Relaxed point defects in CuAl2Sn2As5 (C2)

Each is one defect in a periodic cell, named by the atoms that it adds and removes. Nearby atoms may have rearranged, and its site needn't be the most stable one. Unless it was free, the lattice is the bulk crystal's, which may come from another functional.

One Cu vacancy (Al12As30Cu5Sn12), relaxed in r2SCAN:
59
Lattice="-6.4962 -8.7044 -0.0174 -12.9925 0 -0.0347 -13.0288 -17.4088 -12.9868" pbc="T T T"
As -21.369 -24.831 -12.532
As -27.955 -21.849 -12.518
As -21.464 -18.967 -12.502
Al -29.894 -23.204 -11.85
Al -23.453 -20.239 -11.763
Al -16.871 -17.337 -11.787
As -25.371 -18.726 -11.37
As -18.829 -21.736 -11.256
As -18.831 -15.916 -11.255
Sn -27.252 -20.344 -10.498
Sn -20.805 -17.471 -10.466
Sn -14.32 -14.6 -10.486
As -22.757 -21.614 -9.786
As -16.26 -18.711 -9.769
As -22.769 -15.81 -9.784
Sn -18.221 -20.376 -9.09
Sn -24.735 -17.497 -9.138
Sn -18.228 -14.562 -9.079
As -20.193 -18.822 -8.288
As -13.693 -15.916 -8.282
As -20.199 -13.006 -8.292
Al -15.62 -17.372 -7.756
Al -22.124 -14.472 -7.777
Al -15.63 -11.574 -7.755
As -17.575 -16.058 -7.036
As -11.081 -13.159 -7.02
As -17.575 -10.249 -7.046
Cu -19.507 -17.369 -6.528
Cu -13.011 -14.473 -6.511
Cu -19.507 -11.557 -6.528
As -21.439 -16.058 -6.02
As -14.941 -13.159 -6.001
As -8.446 -10.249 -5.975
Al -16.889 -14.472 -5.279
Al -10.391 -11.574 -5.267
Al -16.897 -8.667 -5.283
As -18.814 -13.006 -4.764
As -12.324 -10.118 -4.751
As -5.832 -7.211 -4.722
Sn -14.29 -5.858 -3.96
Sn -14.297 -11.672 -3.949
Sn -7.783 -8.793 -3.901
As -9.76 -12.909 -3.253
As -16.258 -10.007 -3.27
As -9.748 -7.106 -3.255
Sn -18.258 -11.64 -2.575
Sn -11.712 -8.767 -2.573
Sn -5.205 -5.896 -2.518
As -13.686 -7.212 -1.784
As -7.192 -4.328 -1.765
As -20.139 -10.022 -1.704
Al -15.646 -8.632 -1.252
Al -2.569 -2.83 -1.259
Al -9.12 -5.795 -1.207
As -17.645 -7.423 -0.524
As -11.059 -4.44 -0.539
As -4.557 -1.558 -0.519
Cu -12.992 -5.747 -0.035
Cu -6.496 -2.863 -0.017
